Relaxed structures from a DFT study of Cl substituting for Mo at the coincidence interface of tetragonal MoSi2(110) with Ti-terminated TiN(111)

They can include metastable forms and reference structures, such as a clean host or a free molecule. Learned potentials proposed many of the starting structures, and made any amorphous part.

A slab (ClMo23N27Si48Ti36, net moment 5.3 μB), relaxed in r2SCAN with the first 30 atoms held:
135
Lattice="9.0347 0 0 4.4959 7.8367 0 0 0 33.79" pbc="T T F"
N 1.582 0.814 12.535
N 4.575 0.823 12.461
N 7.62 0.825 12.458
N 3.077 3.426 12.525
N 6.094 3.425 12.522
N 9.102 3.429 12.535
N 4.577 6.044 12.522
N 7.598 6.045 12.522
N 10.599 6.021 12.461
Ti 10.594 7.78 13.434
Ti 4.599 2.537 13.63
Ti 3.063 5.188 13.63
Ti 7.581 2.528 13.669
Ti 6.103 5.179 13.734
Ti 9.111 5.2 13.676
Ti 4.539 7.78 13.669
Ti 7.618 7.778 13.676
Ti 1.567 2.552 13.761
Si 3.794 1.313 15.881
Si 8.425 1.291 15.889
Si 6.064 2.585 15.906
Si 10.635 5.1 15.881
Si 3.833 6.436 15.906
Si 8.305 6.454 15.917
Mo 3.84 3.868 16.049
Mo 8.342 3.867 16.03
Mo 6.08 7.774 16.03
Mo 10.596 7.781 15.954
Si 1.594 2.567 16.229
Si 6.069 5.159 16.208
Ti 1.581 2.56 6.502
Ti 4.59 2.564 6.504
Ti 7.603 2.56 6.503
Ti 3.082 5.168 6.504
Ti 6.092 5.173 6.505
Ti 9.096 5.171 6.503
Ti 4.578 7.783 6.503
Ti 7.586 7.779 6.503
Ti 10.602 7.785 6.504
N 3.084 1.688 7.61
N 6.098 1.69 7.606
N 9.114 1.69 7.611
N 4.586 4.301 7.612
N 7.597 4.299 7.613
N 10.607 4.297 7.61
N 6.083 6.913 7.613
N 9.094 6.912 7.607
N 12.109 6.91 7.606
Ti 1.583 0.816 8.828
Ti 4.592 0.818 8.804
Ti 7.609 0.818 8.804
Ti 3.081 3.428 8.822
Ti 6.093 3.43 8.821
Ti 9.105 3.429 8.828
Ti 4.581 6.041 8.821
Ti 7.59 6.04 8.821
Ti 10.603 6.038 8.804
N 10.597 7.782 10.044
N 1.576 2.557 10.074
N 4.581 2.564 10.066
N 7.611 2.566 10.068
N 3.078 5.159 10.066
N 6.09 5.171 10.086
N 9.097 5.159 10.066
N 4.587 7.787 10.068
N 7.576 7.786 10.066
Ti 3.087 1.688 11.316
Ti 6.101 1.703 11.27
Ti 9.103 1.684 11.323
Ti 4.594 4.305 11.335
Ti 10.609 4.3 11.316
Ti 9.075 6.9 11.271
Ti 12.122 6.907 11.27
Ti 7.588 4.3 11.351
Ti 6.08 6.905 11.351
Si 2.709 0.593 18.233
Si 7.217 0.591 18.182
Mo 4.968 1.898 18.228
Si 7.225 3.21 18.234
Si 9.471 4.516 18.233
Mo 11.726 5.827 18.228
Si 4.953 7.131 18.234
Si 9.48 7.135 18.185
Mo 9.467 1.893 18.268
Si 2.728 3.224 18.306
Si 4.937 4.504 18.296
Mo 7.229 5.832 18.266
Si 3.853 1.251 20.497
Si 8.357 1.252 20.52
Si 1.557 2.547 20.526
Si 6.083 2.544 20.497
Mo 3.832 3.864 20.525
Mo 8.35 3.857 20.504
Si 6.106 5.179 20.529
Si 10.611 5.182 20.5
Si 3.807 6.473 20.494
Si 8.335 6.47 20.522
Mo 6.075 7.785 20.514
Mo 10.594 7.78 20.506
Si 2.706 0.585 22.767
Si 7.212 0.587 22.77
Mo 4.968 1.908 22.767
Mo 9.475 1.911 22.791
Si 2.714 3.215 22.78
Si 7.234 3.223 22.762
Si 4.959 4.522 22.801
Si 9.456 4.51 22.762
Mo 7.221 5.811 22.765
Mo 11.725 5.818 22.767
Si 4.962 7.125 22.766
Si 9.467 7.133 22.789
Si 3.855 1.264 25.039
Si 6.06 2.55 24.993
Mo 3.843 3.875 25.034
Si 10.624 5.194 24.992
Si 3.802 6.466 25.04
Mo 6.084 7.771 24.981
Mo 10.578 7.776 25.032
Si 8.382 1.224 25.069
Si 1.582 2.519 25.07
Mo 8.341 3.872 25.086
Si 6.126 5.201 25.132
Si 8.293 6.457 25.129
Si 2.76 0.499 27.216
Mo 9.542 1.798 27.206
Mo 5.007 1.94 27.182
Si 7.225 3.004 27.168
Si 9.652 4.408 27.166
Mo 11.676 5.804 27.182
Si 5.01 7.035 27.216
Si 7.21 0.51 27.328
Si 2.786 3.179 27.33
Si 4.903 4.533 27.318
Si 9.479 7.183 27.316
Cl 8.552 3.498 29.144

A slab (ClMo23N27Si48Ti36, net moment 5.3 μB), relaxed in r2SCAN with the first 30 atoms held:
135
Lattice="9.0347 0 0 4.4959 7.8367 0 0 0 33.79" pbc="T T F"
N 1.582 0.814 12.535
N 4.575 0.823 12.461
N 7.62 0.825 12.458
N 3.077 3.426 12.525
N 6.094 3.425 12.522
N 9.102 3.429 12.535
N 4.577 6.044 12.522
N 7.598 6.045 12.522
N 10.599 6.021 12.461
Ti 10.594 7.78 13.434
Ti 4.599 2.537 13.63
Ti 3.063 5.188 13.63
Ti 7.581 2.528 13.669
Ti 6.103 5.179 13.734
Ti 9.111 5.2 13.676
Ti 4.539 7.78 13.669
Ti 7.618 7.778 13.676
Ti 1.567 2.552 13.761
Si 3.794 1.313 15.881
Si 8.425 1.291 15.889
Si 6.064 2.585 15.906
Si 10.635 5.1 15.881
Si 3.833 6.436 15.906
Si 8.305 6.454 15.917
Mo 3.84 3.868 16.049
Mo 8.342 3.867 16.03
Mo 6.08 7.774 16.03
Mo 10.596 7.781 15.954
Si 1.594 2.567 16.229
Si 6.069 5.159 16.208
Ti 1.582 2.56 6.502
Ti 4.589 2.564 6.504
Ti 7.603 2.559 6.503
Ti 3.082 5.166 6.504
Ti 6.093 5.173 6.505
Ti 9.095 5.172 6.503
Ti 4.577 7.783 6.503
Ti 7.586 7.778 6.503
Ti 10.603 7.785 6.504
N 3.084 1.687 7.61
N 6.097 1.69 7.606
N 9.114 1.69 7.611
N 4.587 4.301 7.612
N 7.597 4.298 7.613
N 10.607 4.298 7.61
N 6.083 6.913 7.613
N 9.095 6.912 7.607
N 12.109 6.91 7.606
Ti 1.583 0.816 8.828
Ti 4.592 0.818 8.804
Ti 7.609 0.818 8.804
Ti 3.081 3.429 8.822
Ti 6.093 3.43 8.821
Ti 9.105 3.429 8.828
Ti 4.581 6.041 8.821
Ti 7.59 6.04 8.821
Ti 10.603 6.038 8.804
N 10.597 7.782 10.044
N 1.576 2.557 10.074
N 4.581 2.564 10.066
N 7.611 2.566 10.068
N 3.078 5.16 10.066
N 6.09 5.171 10.086
N 9.097 5.159 10.066
N 4.587 7.787 10.068
N 7.576 7.786 10.066
Ti 3.087 1.688 11.316
Ti 6.101 1.703 11.27
Ti 9.103 1.684 11.323
Ti 4.594 4.305 11.335
Ti 10.609 4.3 11.316
Ti 9.075 6.9 11.271
Ti 12.122 6.907 11.27
Ti 7.588 4.3 11.351
Ti 6.08 6.905 11.351
Si 2.709 0.593 18.233
Si 7.217 0.591 18.182
Mo 4.968 1.898 18.229
Si 7.225 3.21 18.234
Si 9.471 4.516 18.233
Mo 11.726 5.827 18.228
Si 4.953 7.132 18.234
Si 9.48 7.135 18.185
Mo 9.467 1.893 18.268
Si 2.728 3.224 18.306
Si 4.937 4.504 18.296
Mo 7.228 5.832 18.266
Si 3.853 1.251 20.497
Si 8.356 1.252 20.521
Si 1.557 2.546 20.526
Si 6.083 2.544 20.497
Mo 3.832 3.864 20.525
Mo 8.35 3.857 20.505
Si 6.105 5.179 20.529
Si 10.611 5.182 20.499
Si 3.807 6.473 20.494
Si 8.335 6.47 20.521
Mo 6.075 7.785 20.514
Mo 10.594 7.78 20.506
Si 2.706 0.585 22.767
Si 7.211 0.587 22.771
Mo 4.968 1.908 22.768
Mo 9.475 1.911 22.791
Si 2.714 3.214 22.78
Si 7.234 3.222 22.762
Si 4.959 4.521 22.802
Si 9.455 4.509 22.763
Mo 7.221 5.811 22.765
Mo 11.725 5.818 22.767
Si 4.962 7.125 22.766
Si 9.466 7.133 22.788
Si 3.854 1.263 25.038
Si 6.062 2.549 24.998
Mo 3.843 3.875 25.034
Si 10.625 5.197 24.987
Si 3.803 6.467 25.04
Mo 6.083 7.771 24.982
Mo 10.578 7.776 25.03
Si 8.381 1.225 25.07
Si 1.582 2.519 25.071
Mo 8.338 3.871 25.086
Si 6.125 5.201 25.13
Si 8.292 6.456 25.131
Si 9.669 4.403 27.139
Si 2.757 0.498 27.216
Mo 9.542 1.799 27.208
Mo 5.004 1.937 27.18
Si 7.225 3.016 27.195
Mo 11.676 5.803 27.183
Si 5.009 7.034 27.216
Si 7.206 0.512 27.321
Si 2.789 3.174 27.336
Si 4.903 4.528 27.32
Si 9.476 7.182 27.313
Cl 8.453 3.426 29.157

A slab (ClMo23N27Si48Ti36, net moment 5.3 μB), relaxed in r2SCAN with the first 30 atoms held:
135
Lattice="9.0347 0 0 4.4959 7.8367 0 0 0 33.79" pbc="T T F"
N 1.582 0.814 12.535
N 4.575 0.823 12.461
N 7.62 0.825 12.458
N 3.077 3.426 12.525
N 6.094 3.425 12.522
N 9.102 3.429 12.535
N 4.577 6.044 12.522
N 7.598 6.045 12.522
N 10.599 6.021 12.461
Ti 10.594 7.78 13.434
Ti 4.599 2.537 13.63
Ti 3.063 5.188 13.63
Ti 7.581 2.528 13.669
Ti 6.103 5.179 13.734
Ti 9.111 5.2 13.676
Ti 4.539 7.78 13.669
Ti 7.618 7.778 13.676
Ti 1.567 2.552 13.761
Si 3.794 1.313 15.881
Si 8.425 1.291 15.889
Si 6.064 2.585 15.906
Si 10.635 5.1 15.881
Si 3.833 6.436 15.906
Si 8.305 6.454 15.917
Mo 3.84 3.868 16.049
Mo 8.342 3.867 16.03
Mo 6.08 7.774 16.03
Mo 10.596 7.781 15.954
Si 1.594 2.567 16.229
Si 6.069 5.159 16.208
Ti 1.582 2.56 6.502
Ti 4.589 2.564 6.504
Ti 7.603 2.559 6.503
Ti 3.082 5.167 6.504
Ti 6.093 5.173 6.505
Ti 9.095 5.172 6.503
Ti 4.577 7.783 6.503
Ti 7.586 7.778 6.503
Ti 10.603 7.785 6.504
N 3.084 1.687 7.61
N 6.097 1.69 7.606
N 9.114 1.69 7.611
N 4.587 4.301 7.612
N 7.597 4.298 7.613
N 10.607 4.298 7.61
N 6.083 6.913 7.613
N 9.095 6.912 7.607
N 12.109 6.91 7.606
Ti 1.583 0.816 8.828
Ti 4.592 0.818 8.804
Ti 7.609 0.818 8.804
Ti 3.081 3.428 8.822
Ti 6.093 3.43 8.821
Ti 9.105 3.429 8.828
Ti 4.581 6.041 8.821
Ti 7.59 6.04 8.821
Ti 10.603 6.038 8.804
N 10.597 7.782 10.044
N 1.576 2.557 10.074
N 4.581 2.564 10.066
N 7.611 2.566 10.068
N 3.078 5.16 10.066
N 6.09 5.171 10.086
N 9.097 5.159 10.066
N 4.587 7.787 10.068
N 7.576 7.786 10.066
Ti 3.087 1.688 11.316
Ti 6.101 1.703 11.27
Ti 9.103 1.684 11.323
Ti 4.594 4.305 11.335
Ti 10.609 4.3 11.316
Ti 9.075 6.9 11.271
Ti 12.122 6.907 11.27
Ti 7.588 4.3 11.351
Ti 6.08 6.905 11.351
Si 2.708 0.593 18.233
Si 7.217 0.591 18.182
Mo 4.968 1.898 18.228
Si 7.225 3.21 18.234
Si 9.471 4.516 18.233
Mo 11.726 5.827 18.228
Si 4.953 7.131 18.234
Si 9.48 7.135 18.185
Mo 9.467 1.893 18.268
Si 2.728 3.224 18.306
Si 4.937 4.504 18.296
Mo 7.229 5.832 18.266
Si 3.853 1.251 20.497
Si 8.357 1.252 20.52
Si 1.557 2.546 20.526
Si 6.083 2.544 20.497
Mo 3.832 3.864 20.525
Mo 8.35 3.857 20.504
Si 6.106 5.179 20.529
Si 10.611 5.182 20.5
Si 3.807 6.473 20.495
Si 8.335 6.47 20.522
Mo 6.075 7.785 20.514
Mo 10.594 7.78 20.506
Si 2.706 0.585 22.767
Si 7.212 0.587 22.77
Mo 4.968 1.908 22.767
Mo 9.475 1.911 22.791
Si 2.713 3.215 22.781
Si 7.235 3.223 22.762
Si 4.959 4.522 22.8
Si 9.456 4.51 22.763
Mo 7.222 5.811 22.765
Mo 11.726 5.818 22.768
Si 4.962 7.125 22.766
Si 9.468 7.133 22.79
Si 3.854 1.263 25.04
Si 6.057 2.55 24.988
Mo 3.842 3.874 25.033
Si 10.623 5.192 24.996
Si 3.802 6.466 25.039
Mo 6.083 7.771 24.982
Mo 10.578 7.775 25.032
Si 8.381 1.224 25.069
Si 1.582 2.519 25.071
Mo 8.344 3.874 25.086
Si 6.127 5.202 25.133
Si 8.294 6.457 25.128
Si 7.222 2.988 27.145
Si 2.762 0.499 27.216
Mo 9.542 1.798 27.208
Mo 5.007 1.94 27.183
Si 9.641 4.413 27.189
Mo 11.679 5.804 27.181
Si 5.011 7.037 27.216
Si 7.213 0.505 27.334
Si 2.786 3.184 27.324
Si 4.905 4.535 27.314
Si 9.482 7.181 27.318
Cl 8.646 3.543 29.152
